Relaxed surfaces of Li2Zr4O3 (R-3m)

Miller indices refer to the conventional cell with roughly a = 3.2 Å, c = 39.1 Å. A slab's termination, or an adsorbate's site, needn't be the most stable one. Unless it was free, the lattice is the bulk crystal's, which may come from another functional.

A (0001) slab (2 Li, 3 O and 4 Zr atoms), relaxed in r2SCAN:
9
Lattice="3.2418 0 0 -1.6209 2.8075 0 0 0 26.9498" pbc="T T F"
Li 0 0 7.423
O 0 1.872 8.194
Zr 1.621 0.936 9.611
Zr 0 0 12.093
O 0 1.872 13.475
Zr 1.621 0.936 14.856
Zr 0 0 17.339
O 0 1.872 18.755
Li 1.621 0.936 19.527

A (10-14) slab (16 Li, 24 O and 32 Zr atoms), relaxed in r2SCAN:
72
Lattice="6.4837 0 0 0 13.835 0 0 0 25.8111" pbc="T T F"
O 0 0.403 7.661
Zr 1.62 1.625 8.083
Zr 4.863 1.625 8.083
Li 1.619 7.743 8.222
Li 4.865 7.743 8.222
Zr 3.242 4.285 8.347
Zr 0 4.235 8.397
O 1.613 5.862 8.882
O 4.871 5.862 8.882
O 0 8.626 8.982
O 3.242 8.636 8.978
Zr 0 12.96 9.396
Zr 1.603 10.278 9.494
Zr 4.881 10.278 9.494
Li 0 6.767 9.568
Li 3.242 6.771 9.565
Zr 3.242 13.006 9.682
O 1.602 0.795 10.134
O 4.882 0.795 10.134
Zr 0 2.326 10.801
Zr 3.242 2.335 10.753
Li 3.242 8.573 10.942
Zr 1.624 4.976 11.049
Zr 4.86 4.976 11.049
Li 0 8.571 10.954
O 3.242 6.646 11.525
O 0 6.654 11.528
O 1.627 9.451 11.624
O 4.857 9.451 11.624
Zr 0 11.169 12.073
Zr 3.242 11.158 12.112
Li 1.629 7.502 12.231
Li 4.854 7.502 12.231
Zr 1.607 13.823 12.321
Zr 4.877 13.823 12.321
O 0 1.515 12.906
O 3.242 1.523 12.905
Zr 1.635 3.05 13.49
Zr 4.849 3.05 13.49
Li 1.612 9.371 13.581
Li 4.871 9.371 13.581
Zr 0 5.715 13.7
Zr 3.242 5.705 13.738
O 1.615 7.423 14.188
O 4.869 7.423 14.188
O 0 10.227 14.287
O 3.242 10.22 14.283
Zr 1.618 11.897 14.762
Zr 4.865 11.897 14.762
Li 0 8.301 14.869
Li 3.242 8.302 14.858
Zr 3.242 0.712 15.011
Zr 0 0.703 15.058
O 1.64 2.243 15.678
O 4.844 2.243 15.678
Zr 0 3.868 16.129
Li 0 10.102 16.246
Li 3.242 10.106 16.243
Zr 1.639 6.595 16.317
Zr 4.845 6.595 16.317
Zr 3.242 3.914 16.415
O 0 8.238 16.833
O 3.242 8.247 16.829
O 1.629 11.012 16.929
O 4.855 11.012 16.929
Zr 3.242 12.639 17.414
Zr 0 12.589 17.464
Li 1.623 9.131 17.589
Li 4.86 9.131 17.589
Zr 1.621 1.414 17.729
Zr 4.862 1.414 17.729
O 3.242 2.635 18.15

A (11-23) slab (14 Li, 21 O and 28 Zr atoms), relaxed in r2SCAN:
63
Lattice="5.615 0 0 -0.9358 13.4172 0 0 0 26.0979" pbc="T T F"
Li 1.025 9.053 6.442
Li 3.657 4.181 7.55
O 2.135 8.256 7.691
Zr 3.778 9.434 7.872
Zr 0.195 11.935 8.117
O 1.897 13.252 8.449
Zr 4.541 1.171 8.457
Li 2.938 6.852 8.722
Zr 0.934 3.691 8.859
O 2.611 4.957 8.96
O 4.627 8.03 9.207
Zr 0.977 9.215 9.279
Zr 2.857 11.68 9.627
O 4.688 13.084 9.745
Zr 1.842 1.039 9.963
Zr 3.732 3.47 10.275
Li -0.128 6.802 10.422
O 0.062 4.794 10.525
Li 1.873 5.627 10.594
O 1.818 7.561 10.785
Zr 3.737 9.023 10.988
Zr 0.021 11.496 11.258
O 1.878 12.847 11.462
Zr 4.667 0.781 11.626
Zr 0.959 3.235 11.964
O 2.824 4.734 12.102
Li 4.705 5.344 12.168
Li 2.802 6.704 12.319
O 4.666 7.326 12.353
Zr 0.918 8.795 12.531
Zr 2.812 11.274 12.876
O 4.679 12.634 13.049
Zr 1.867 0.577 13.222
Zr 3.761 3.056 13.567
O 0.014 4.525 13.745
Li 1.877 5.147 13.779
Li -0.026 6.507 13.93
O 1.855 7.117 13.996
Zr 3.72 8.616 14.134
Zr 0.012 11.07 14.472
O 1.866 12.421 14.636
Zr 4.658 0.354 14.84
Zr 0.942 2.827 15.11
O 2.861 4.29 15.313
Li 2.806 6.224 15.504
O 4.617 7.056 15.573
Li 4.807 5.048 15.676
Zr 0.947 8.381 15.823
Zr 2.837 10.812 16.135
O 4.67 12.184 16.353
Zr 1.822 0.171 16.471
Zr 3.703 2.636 16.818
O 0.052 3.821 16.891
O 2.069 6.893 17.137
Zr 3.745 8.16 17.239
Li 1.741 4.998 17.376
Zr 0.138 10.679 17.641
O 1.846 12.016 17.649
Zr 3.549 13.333 17.98
Zr 0.901 2.417 18.226
O 2.544 3.595 18.407
Li 1.022 7.67 18.548
Li 3.654 2.798 19.656

A (2 1 -3 16) slab (22 Li, 33 O and 44 Zr atoms), relaxed in r2SCAN with the first 36 atoms held:
99
Lattice="8.5771 0 0 3.6759 14.4715 0 0 0 25.6851" pbc="T T F"
Zr 7.352 1.812 11.139
O 7.964 6.162 11.212
Zr 8.577 10.644 11.23
O 5.514 0.415 11.349
Li 9.802 6.882 11.291
Li 4.901 8.419 11.407
Zr 6.126 4.658 11.468
O 6.739 9.139 11.485
Zr 7.352 13.489 11.558
Zr 4.289 2.227 12.116
O 4.901 6.577 12.189
Zr 5.514 11.059 12.206
O 2.451 0.83 12.325
Li 6.739 7.297 12.268
Zr 3.063 5.073 12.444
Li 10.415 8.834 12.383
O 3.676 9.554 12.462
Zr 4.289 13.904 12.535
Zr 1.225 2.642 13.093
O 1.838 6.992 13.166
Li 3.676 7.712 13.244
Zr 11.028 11.474 13.183
O 7.964 1.245 13.302
Zr 8.577 5.488 13.421
Li 7.352 9.249 13.36
O 9.19 9.969 13.438
Zr 9.802 14.319 13.511
Zr 6.739 3.057 14.069
O 7.352 7.407 14.142
Li 9.19 8.127 14.221
Zr 7.964 11.889 14.16
O 4.901 1.66 14.279
Li 4.289 9.664 14.336
Zr 5.514 5.903 14.397
O 6.126 10.384 14.415
Zr 3.063 0.263 14.488
Li 8.446 6.716 7.419
O 10.047 7.584 7.684
Zr 1.223 3.009 7.783
Zr 11.05 11.777 7.842
Li 3.195 8.348 7.952
Zr 7.84 0.631 8.292
O 9.752 13.501 8.321
O 8.512 4.751 8.387
Li 1.85 5.967 8.513
Zr 9.215 9.261 8.451
Zr 6.709 3.438 8.589
Li 5.595 7.046 8.588
O 7.317 7.871 8.681
Zr 7.974 12.202 8.658
Zr 4.901 0.871 9.246
Zr 6.118 9.773 9.319
O 5.592 5.239 9.357
Li 7.42 6.033 9.393
O 6.779 13.921 9.354
Zr 3.591 3.764 9.54
O 4.426 8.281 9.508
Zr 4.846 12.644 9.551
Zr 1.894 1.232 10.101
Zr 3.102 10.15 10.231
Li 4.112 6.539 10.268
O 8.561 0.004 10.352
O 2.441 5.602 10.365
Zr 9.224 4.206 10.524
Li 7.921 7.97 10.492
O 9.675 8.813 10.545
Zr 10.435 13.081 10.585
Zr 3.663 3.463 15.02
O 4.425 7.744 15.082
Li 6.186 8.581 15.116
Zr 4.872 12.34 15.11
O 3.066 10.936 15.249
O 1.84 2.062 15.315
Zr 2.408 6.353 15.417
Li 9.972 9.997 15.364
Zr 8.498 0.824 15.518
O 9.668 8.252 16.137
Zr 10.495 12.772 16.072
Zr 9.181 3.9 16.196
Li 6.669 10.497 16.233
O 7.283 2.6 16.287
Zr 7.999 6.765 16.277
O 8.504 11.283 16.266
Zr 5.457 1.189 16.422
Zr 6.133 4.399 16.918
O 6.757 8.676 16.96
Li 8.493 9.484 17.055
Li 3.639 10.58 17.08
Zr 7.38 13.061 17.05
O 4.39 3.108 17.249
Zr 4.903 7.388 17.16
O 5.577 11.755 17.248
Zr 2.387 1.38 17.368
Li 2.311 8.149 17.72
Zr 3.121 4.721 17.841
Zr 4.254 13.504 17.839
O 1.658 3.285 17.967
O 4.016 9.005 17.952
Li 5.599 9.924 18.231

A (2 1 -3 10) slab (22 Li, 33 O and 44 Zr atoms), relaxed in r2SCAN:
99
Lattice="8.5771 0 0 1.2253 13.7807 0 0 0 25.9475" pbc="T T F"
Li 1.037 3.642 6.8
Li 8.454 6.7 7.409
O 8.345 4.856 7.496
Li 3.572 8.922 7.639
Zr 6.61 3.836 7.697
O 4.013 13.631 7.83
Zr 4.633 1.041 7.912
Zr 2.546 12.066 7.988
Li 5.943 7.1 8.337
O 7.521 8.173 8.285
Zr 9.098 9.6 8.312
O 5.349 5.24 8.614
Zr 3.597 3.838 8.678
Zr 8.004 12.421 8.824
O 1.29 13.641 8.9
Zr 1.786 1.39 8.956
O 4.583 8.314 9.142
Zr 6.16 9.863 9.248
Zr 0.54 4.224 9.536
Li 3.98 6.53 9.48
O 2.461 5.44 9.686
O 5.534 0.28 9.822
Zr 7.353 1.647 9.768
Zr 4.897 12.681 9.812
Li 7.962 7.776 10.085
Zr 3.118 10.068 10.174
O 1.149 8.725 10.266
Li 1.381 6.75 10.576
Zr 6.114 4.497 10.681
O 8.013 5.955 10.712
Zr 4.292 1.902 10.931
O 2.397 0.549 10.963
Li 4.948 8.118 11.046
Zr 1.862 12.863 10.958
Zr 8.572 10.44 11.225
O 6.751 8.917 11.257
O 4.92 6.231 11.629
Zr 3.067 4.683 11.691
Li 6.754 6.966 11.849
O 7.969 0.822 11.922
Zr 1.197 2.269 11.931
Zr 7.349 13.222 11.906
Li 1.808 8.455 12.107
O 3.67 9.116 12.248
Zr 5.487 10.699 12.211
O 1.859 6.521 12.61
Zr 8.591 5.031 12.666
Li 3.68 7.2 12.784
Zr 6.751 2.504 12.948
O 4.901 1.089 12.974
Zr 4.276 13.455 12.999
Li 7.347 8.76 13.163
O 9.169 9.439 13.337
Zr 2.436 10.929 13.282
Zr 5.541 5.26 13.736
O 7.358 6.843 13.699
Li 9.22 7.505 13.84
O 1.833 1.357 14.025
Zr 3.679 2.738 14.041
Zr 1.253 13.691 14.017
Li 4.274 8.993 14.099
O 6.107 9.728 14.318
Zr 7.961 11.277 14.256
Zr 2.456 5.52 14.722
O 4.276 7.043 14.69
Li 6.079 7.842 14.902
Zr 5.51 0.277 15.016
O 7.406 1.63 14.984
Zr 0.589 3.097 14.989
O 3.015 10.005 15.236
Zr 4.914 11.462 15.267
Li 1.069 9.209 15.372
O 1.302 7.235 15.681
Zr 7.91 5.892 15.773
Li 3.066 8.184 15.863
O 4.268 1.899 16.126
Zr 6.131 3.278 16.136
Zr 2.45 0.532 16.18
O 8.566 10.519 16.261
Zr 1.911 11.735 16.411
Li 7.047 9.429 16.468
Zr 4.868 6.097 16.7
O 6.444 7.645 16.805
Zr 8.016 0.789 16.991
O 1.161 2.319 17.047
Zr 3.024 3.538 17.123
O 5.679 10.72 17.333
Zr 7.431 12.121 17.27
Zr 1.929 6.36 17.635
Li 5.085 8.86 17.61
O 3.507 7.786 17.663
Zr 5.17 1.138 18.035
Zr 8.481 3.893 17.959
O 7.015 2.329 18.117
Li 7.455 7.038 18.309
Zr 4.418 12.124 18.251
Li 2.574 9.259 18.538
O 2.682 11.104 18.452
Li 1.413 12.318 19.147

A (12-38) slab (20 Li, 30 O and 40 Zr atoms), relaxed in r2SCAN with the first 32 atoms held:
90
Lattice="8.5771 0 0 2.4506 13.6163 0 0 0 25.3183" pbc="T T F"
Zr 2.451 12.896 10.694
O 3.063 5.964 11.03
O 6.126 11.411 11.102
O 6.739 3.242 11.175
Zr 9.802 9.926 11.51
Zr 1.838 1.642 11.558
Li 6.739 5.199 11.59
Li 8.577 3.786 11.652
Zr 4.901 7.343 11.684
Zr 7.964 12.675 11.732
O 8.577 5.744 12.068
O 3.063 11.19 12.14
O 3.676 3.021 12.213
Zr 6.739 9.705 12.548
Zr 7.352 1.422 12.596
Li 3.676 4.979 12.628
Li 5.514 3.566 12.69
Zr 1.838 7.122 12.722
Zr 4.901 12.455 12.77
O 5.514 5.523 13.106
O 8.577 10.97 13.178
O 0.613 2.801 13.251
Zr 4.289 1.201 13.634
Zr 3.676 9.485 13.586
Li 2.451 3.345 13.728
Li 9.19 4.758 13.666
Zr 7.352 6.902 13.76
Zr 10.415 12.234 13.808
O 2.451 5.303 14.144
O 5.514 10.749 14.216
O 6.126 2.58 14.288
Zr 9.19 9.264 14.624
Li 8.466 3.46 6.811
Li 2.906 5.772 7.039
Zr 8.562 8.218 7.701
Zr 0.545 0.068 7.762
Li 5.549 3.128 7.901
O 7.275 3.804 8.157
O 3.889 6.735 8.208
O 6.928 12.219 8.281
Zr 1.905 10.554 8.498
Zr 2.416 2.357 8.591
Zr 5.542 7.948 8.646
Li 7.462 5.53 8.693
Zr 8.631 13.354 8.657
O 3.64 11.979 9.046
O 9.168 6.676 9.072
O 4.092 3.501 9.205
Zr 7.359 10.417 9.257
Zr 7.879 2.325 9.391
Li 4.573 5.354 9.369
Zr 2.52 7.728 9.534
Zr 5.53 13.119 9.513
O 9.203 11.633 10.045
O 6.153 6.383 10.09
O 1.291 3.353 10.209
Li 1.187 5.344 10.313
Zr 4.322 10.137 10.41
Zr 4.908 1.888 10.471
Li 3.061 4.061 10.682
Zr 7.98 7.624 10.676
Zr 1.21 0.921 14.642
Li 6.129 4.483 14.636
Zr 4.282 6.656 14.847
Zr 7.318 12.024 14.908
Li 8.003 3.2 15.006
O 7.899 5.191 15.109
O 3.037 2.161 15.228
O 2.437 10.528 15.273
Zr 6.67 0.817 15.785
Zr 6.11 9.041 15.805
Li 4.617 3.19 15.949
Zr 1.311 6.22 15.927
O 5.098 5.044 16.113
Zr 4.281 11.744 16.061
O 8.599 1.868 16.247
O 8 10.182 16.272
Li 1.728 3.014 16.625
Zr 3.648 0.596 16.673
Zr 6.774 6.187 16.728
Zr 3.01 8.806 16.661
Zr 9.735 11.606 16.82
O 4.713 9.941 17.037
O 5.301 1.809 17.111
O 1.915 4.741 17.162
Li 3.641 5.416 17.417
Zr 0.628 0.326 17.618
Zr 8.645 8.477 17.556
Li 6.283 2.773 18.28
Li 9.301 5.084 18.507

A (10-17) slab (10 Li, 15 O and 20 Zr atoms), relaxed in r2SCAN:
45
Lattice="3.2418 0 0 -1.6209 14.8428 0 0 0 26.5212" pbc="T T F"
Li 0 6.538 7.517
Zr 1.621 11.952 8.01
O 0 13.516 7.987
O 1.621 7.54 8.103
Zr 1.621 3.052 8.279
Zr 0 9.263 8.347
Zr 0 0.283 8.525
O 0 4.743 8.471
Li 1.621 5.774 8.98
Li 1.621 7.815 10.051
Zr 0 13.273 10.445
O 0 8.818 10.572
O 0 0.044 10.753
Zr 0 4.31 10.766
Zr 1.621 10.58 10.772
O 1.621 6.033 10.937
Zr 1.621 1.659 10.99
Li 0 7.007 11.497
Li 0 9.076 12.536
Zr 1.621 14.43 13
O 1.621 10.041 13.09
Zr 0 11.795 13.239
O 1.621 1.239 13.261
Zr 1.621 5.526 13.283
O 0 7.28 13.431
Zr 0 2.891 13.521
Li 1.621 8.245 13.985
Li 1.621 10.314 15.024
Zr 1.621 0.819 15.531
O 0 11.288 15.584
Zr 0 6.741 15.75
O 0 2.434 15.768
Zr 1.621 13.011 15.755
O 1.621 8.503 15.949
Zr 1.621 4.048 16.076
Li 0 9.506 16.47
Li 0 11.547 17.541
Zr 0 2.195 17.996
O 1.621 12.578 18.05
Zr 1.621 8.058 18.175
Zr 0 14.269 18.242
O 0 9.781 18.418
O 1.621 3.805 18.534
Zr 0 5.369 18.511
Li 1.621 10.783 19.004

A (20-25) slab (16 Li, 24 O and 32 Zr atoms), relaxed in r2SCAN:
72
Lattice="3.2418 0 0 -1.6209 27.0458 0 0 0 26.0731" pbc="T T F"
Li 1.621 19.436 7.058
Zr 1.621 0.589 7.667
O 1.621 21.144 7.782
Zr 0 3.093 8.199
Li 1.621 6.553 8.312
O 0 13.097 8.346
Zr 0 22.292 8.426
O 1.621 4.645 8.83
Zr 1.621 14.283 8.822
Zr 1.621 25.074 9.002
O 0 7.39 9.149
Zr 0 17.059 9.34
Li 1.621 20.277 9.538
Li 0 5.488 9.595
O 0 26.578 9.596
Zr 1.621 8.976 9.784
Zr 0 11.643 9.958
O 1.621 18.518 10.275
Zr 0 0.932 10.447
O 0 21.298 10.403
O 1.621 13.343 10.772
Zr 1.621 3.567 10.915
Li 0 19.358 10.931
Li 0 7.172 11.111
Zr 1.621 22.95 11.133
O 0 5.213 11.535
Zr 0 14.893 11.543
O 1.621 8.003 11.84
Zr 0 25.581 11.767
Zr 1.621 17.432 12.177
Li 1.621 6 12.292
Li 0 21.015 12.437
Zr 0 9.68 12.454
O 1.621 27.034 12.553
Zr 1.621 12.314 12.838
O 0 19.053 12.864
Zr 1.621 1.452 13.235
O 1.621 21.759 13.209
O 0 13.777 13.52
Zr 0 4.086 13.619
Li 1.621 19.797 13.636
Li 1.621 7.766 13.781
Zr 0 23.379 13.897
O 1.621 5.763 14.233
Zr 1.621 15.231 14.306
O 0 8.552 14.538
Zr 1.621 25.918 14.53
Zr 0 17.862 14.94
Li 0 6.593 14.962
Li 1.621 21.454 15.142
Zr 1.621 10.199 15.159
O 1.621 0.423 15.301
Zr 0 12.834 15.626
O 1.621 19.513 15.67
O 0 22.293 15.798
Zr 0 2.122 16.115
Zr 1.621 4.79 16.289
Li 0 8.278 16.478
O 1.621 14.234 16.477
Li 0 20.535 16.535
Zr 1.621 23.753 16.733
O 0 6.376 16.924
Zr 0 15.737 17.072
O 1.621 9.12 17.243
Zr 0 26.528 17.251
Zr 1.621 18.52 17.647
O 0 0.668 17.727
Li 1.621 7.213 17.762
Zr 0 10.673 17.874
O 0 19.668 18.291
Zr 1.621 13.176 18.406
Li 0 21.376 19.015

A (11-26) slab (14 Li, 21 O and 28 Zr atoms), relaxed in r2SCAN with the first 23 atoms held:
63
Lattice="5.615 0 0 1.8717 13.7078 0 0 0 26.3359" pbc="T T F"
Li 5.615 6.369 11.123
Zr 4.679 0.179 11.285
O 1.872 6.983 11.273
Zr 3.743 8.426 11.624
Zr 0.936 2.599 11.874
O 2.808 4.041 12.225
Zr 5.615 10.845 12.213
Li 4.679 4.655 12.374
O 1.872 12.174 12.536
Li 2.808 5.986 12.698
O 4.679 6.6 12.848
Zr 3.743 13.504 12.86
Zr 6.551 8.042 13.199
Zr 3.743 2.216 13.449
O 5.615 3.658 13.8
Zr 2.808 10.462 13.788
Li 1.872 4.272 13.949
O 4.679 11.791 14.111
Li 5.615 5.602 14.273
O 1.872 6.216 14.422
Zr 6.551 13.12 14.435
Zr 3.743 7.659 14.774
Zr 0.936 1.832 15.024
Li 6.089 7.101 7.637
O 6.133 5.166 7.791
Li 2.276 5.711 7.785
Zr 4.584 0.972 8.275
O 2.131 7.656 8.339
Zr 3.61 9.088 8.575
Zr 0.951 3.424 8.741
Li 4.739 5.432 9.015
Zr 5.748 11.56 9.111
O 2.913 4.799 9.315
O 1.833 13.072 9.397
Zr 1.899 0.542 9.677
Li 2.878 6.655 9.713
O 4.666 7.476 9.725
Zr 6.556 8.802 9.985
Zr 3.733 3.019 10.254
O 5.67 4.371 10.628
Zr 2.811 11.277 10.555
Li 1.87 5.036 10.853
O 4.674 12.533 10.901
O 2.851 3.251 15.311
Zr 5.624 10.036 15.333
Li 4.764 3.952 15.762
Li 2.813 5.136 15.8
O 1.843 11.437 15.765
O 4.62 5.935 15.952
Zr 3.775 12.653 16.056
Zr 6.575 7.225 16.356
Zr 3.682 1.468 16.558
O 5.583 2.602 16.882
Zr 2.789 9.672 17.097
O 4.704 10.831 17.219
Li 1.478 3.774 17.366
O 2.024 5.586 17.47
Zr 6.562 12.433 17.566
Zr 3.71 6.853 17.752
Zr 0.974 0.986 17.998
Zr 5.637 9.22 18.369
O 1.512 10.642 18.534
Li 0.997 6.199 18.978
